Relaxed point defects in BaSc2Se4 (Pnma)

Each is one defect in a periodic cell, named by the atoms that it adds and removes. Nearby atoms may have rearranged, and its site needn't be the most stable one. Unless it was free, the lattice is the bulk crystal's, which may come from another functional.

One Se vacancy (Ba12Sc24Se47, net moment 1.2 μB), relaxed in r2SCAN+rVV10:
83
Lattice="0 -11.969 0 -12.4106 -23.9379 0 0 -23.9379 -14.4863" pbc="T T T"
Se -4.705 -42.888 -14.149
Se -4.705 -38.9 -14.149
Se -4.705 -34.91 -14.148
Se -1.033 -34.91 -13.41
Se -1.029 -30.924 -13.373
Se -1.029 -26.926 -13.373
Sc -7.169 -46.878 -13.07
Sc -7.168 -42.888 -13.063
Sc -7.168 -38.9 -13.063
Sc -11.649 -52.863 -12.915
Sc -11.651 -48.865 -12.934
Sc -11.651 -44.892 -12.934
Se -9.866 -50.86 -12.302
Se -9.866 -46.878 -12.31
Se -9.866 -42.897 -12.302
Ba -3.243 -36.908 -12.063
Ba -3.243 -32.911 -12.063
Ba -3.242 -28.925 -12.047
Se -6.521 -40.894 -11.351
Se -6.531 -36.902 -11.351
Se -6.531 -32.917 -11.351
Se -0.316 -28.925 -10.368
Se -0.289 -24.901 -10.35
Se -0.289 -20.98 -10.35
Ba -9.445 -44.884 -9.687
Ba -9.441 -40.894 -9.68
Ba -9.445 -36.904 -9.687
Se -3.661 -30.931 -9.403
Se -3.661 -26.919 -9.403
Se -3.708 -22.941 -9.431
Sc -5.487 -36.927 -8.809
Sc -5.487 -32.892 -8.809
Sc -5.451 -28.925 -8.809
Sc -0.962 -26.928 -8.668
Sc -1.127 -22.941 -8.727
Sc -0.962 -18.953 -8.668
Se -7.253 -38.905 -8.329
Se -7.3 -34.91 -8.318
Se -7.253 -30.914 -8.329
Se -10.903 -42.909 -7.587
Se -10.903 -38.879 -7.587
Se -1.41 -24.889 -6.897
Se -1.41 -20.992 -6.897
Se -1.483 -16.956 -6.901
Se -5.163 -28.925 -6.167
Se -5.163 -24.93 -6.174
Se -5.163 -20.951 -6.174
Sc -11.42 -40.894 -5.844
Sc -11.44 -37.026 -5.707
Sc -11.44 -32.793 -5.707
Sc -6.946 -30.915 -5.687
Sc -6.946 -26.935 -5.687
Sc -6.951 -22.941 -5.686
Se -8.762 -36.894 -5.109
Se -8.762 -32.925 -5.109
Se -8.736 -28.925 -5.073
Ba -2.959 -22.941 -4.805
Ba -2.963 -18.958 -4.821
Ba -2.963 -14.954 -4.821
Se -12.037 -34.91 -4.162
Se -12.094 -38.949 -4.081
Se -12.094 -30.87 -4.081
Se -5.883 -26.926 -3.143
Se -5.884 -22.941 -3.143
Se -5.883 -18.955 -3.143
Ba -9.16 -30.915 -2.423
Ba -9.16 -26.935 -2.423
Ba -9.162 -22.941 -2.431
Se -2.54 -16.956 -2.178
Se -2.528 -12.965 -2.18
Se -2.528 -8.978 -2.18
Sc -0.738 -10.972 -1.566
Sc -0.767 -14.965 -1.522
Sc -0.767 -6.978 -1.522
Sc -5.234 -20.946 -1.428
Sc -5.236 -16.956 -1.429
Sc -5.234 -12.966 -1.428
Se -11.373 -32.911 -1.09
Se -11.377 -28.925 -1.07
Se -11.373 -24.939 -1.09
Se -7.697 -24.936 -0.345
Se -7.697 -20.945 -0.345
Se -7.698 -16.956 -0.34
